Hexagonal K5AgS3 from first principles

The formula and the starting structure were drawn at random, so another structure may well be more stable.

PBE: plane-wave DFT (GPAW), gave the structure
HSE06@PBE: hybrid DFT (GPAW), at the PBE geometry
PET-OMat-S: machine-learned potential, relaxed for itself
r2SCAN: meta-GGA DFT (VASP), at the PBE geometry

Computing times, on virtual CPUs of a shared server
Method | k-points | One run
PBE (GPAW) | 3×3×5 | 98 s on 2 CPUs
r2SCAN (VASP) | 3×3×5 | not given
HSE06@PBE (GPAW) | 2×2×3 | 68 s on 2 CPUs
PET-OMat-S | n/a | under 1 s on 1 CPU
One run is the wall time to compute the 9-atom cell from scratch, at fixed geometry with those k-points, plus any analysis of its bands, orbitals and charges, which differs between methods.

The formation energy's elemental references include the S8 molecule.

data_K5AgS3
_symmetry_space_group_name_H-M 'P-62m'
_symmetry_Int_Tables_number 189
_cell_length_a 8.577
_cell_length_b 8.577
_cell_length_c 4.736
_cell_angle_alpha 90
_cell_angle_beta 90
_cell_angle_gamma 120
loop_
_atom_site_label
_atom_site_fract_x
_atom_site_fract_y
_atom_site_fract_z
S1 0 0.2945 0
K1 0 0.7309 0.5
K2 0.3333 0.6667 0
Ag1 0 0 0

At 0 K, PET-OMat-S finds almost no stiffness against one strain.

Band gap (eV): PBE gives 1.14, HSE06@PBE gives 2.07, r2SCAN gives 1.50
Formation energy (eV/atom): PBE gives −0.826, PET-OMat-S gives −0.825
Volume per atom (Å³): PBE gives 33.52, PET-OMat-S gives 33.86
Harmonic-mean electron mass (m_e): PBE gives 0.317

In PBE the gap is indirect; the valence edge is mainly S p and Ag d; the conduction edge is mainly S s and K s.